Relaxed crystal structures

Y2Ge2O7 (P41212), relaxed in HSEsol:
{"group": "P4_12_12", "cell": {"a": 6.759, "c": 12.301}, "sites": [["Y", "8b", 0.8746, 0.3539, 0.1352], ["Ge", "8b", 0.9007, 0.1514, 0.619], ["O", "4a", 0.3063, 0.3063, 0], ["O", "8b", 0.0774, 0.9672, 0.6223], ["O", "8b", 0.0636, 0.3371, 0.5714], ["O", "8b", 0.6837, 0.1424, 0.545]]}
